Relaxed point defects in InSc3HfN5 (R3m)

Each is one defect in a periodic cell, named by the atoms that it adds and removes. Nearby atoms may have rearranged, and its site needn't be the most stable one. Unless it was free, the lattice is the bulk crystal's, which may come from another functional.

One interstitial H atom (HHf7In7N35Sc21), relaxed in r2SCAN with the lattice free:
71
Lattice="-8.0399 -2.7851 0 14.4719 -2.7851 0 24.1198 -4.6418 13.0718" pbc="T T T"
N 0 -1.859 1.254
N 4.83 -4.651 1.387
N 8.043 -4.648 1.39
N 11.259 -4.639 1.39
N 3.207 -1.86 1.387
N 9.643 -1.859 1.39
N 6.436 -1.85 1.387
Sc 0.004 -3.679 2.62
Sc 3.221 -3.723 2.608
Sc 6.436 -3.707 2.608
Sc 9.648 -3.715 2.614
Sc 12.894 -3.736 2.62
Sc 16.047 -3.731 2.62
Sc 4.815 -0.931 2.608
H 14.472 -4.644 3.345
N 16.208 -5.654 3.993
N 9.634 -5.575 3.974
N 12.729 -5.641 3.993
N 6.44 -5.421 3.993
N 4.824 -2.787 3.979
N 8.045 -2.773 3.974
N 11.266 -2.798 3.974
Hf 16.085 -7.422 5.25
Hf 11.26 -4.652 5.25
Hf 8.032 -4.643 5.25
Hf 14.472 -4.644 5.194
Hf 17.681 -4.652 5.252
Hf 4.835 -4.646 5.252
Hf 20.9 -4.634 5.252
N 14.474 -6.491 6.509
N 17.694 -6.508 6.515
N 20.908 -6.491 6.515
N 9.648 -3.715 6.503
N 12.871 -3.721 6.509
N 16.072 -3.718 6.509
N 19.287 -3.717 6.515
Sc 9.649 -5.577 7.869
Sc 12.866 -5.572 7.853
Sc 16.079 -5.571 7.853
Sc 19.296 -5.572 7.864
Sc 22.507 -5.571 7.869
Sc 25.732 -5.569 7.869
Sc 28.944 -5.573 7.853
N 19.295 -7.431 9.134
N 22.513 -7.428 9.132
N 25.727 -7.429 9.132
N 14.472 -4.644 9.135
N 17.687 -4.642 9.134
N 20.906 -4.644 9.134
N 24.121 -4.645 9.132
Sc 14.468 -6.499 10.418
Sc 17.69 -6.502 10.423
Sc 20.904 -6.498 10.423
Sc 24.12 -6.5 10.423
Sc 27.339 -6.498 10.418
Sc 30.553 -6.504 10.418
Sc 19.294 -3.717 10.423
N 24.121 -8.366 11.678
N 27.338 -8.359 11.701
N 30.552 -8.355 11.701
N 19.296 -5.572 11.703
N 22.504 -5.569 11.678
N 25.735 -5.566 11.678
N 28.942 -5.573 11.701
In 16.081 -7.426 13.03
In 22.509 -7.43 13.03
In 25.731 -7.431 13.03
In 19.29 -7.43 13.055
In 28.944 -7.429 13.053
In 32.162 -7.423 13.055
In 35.38 -7.433 13.055
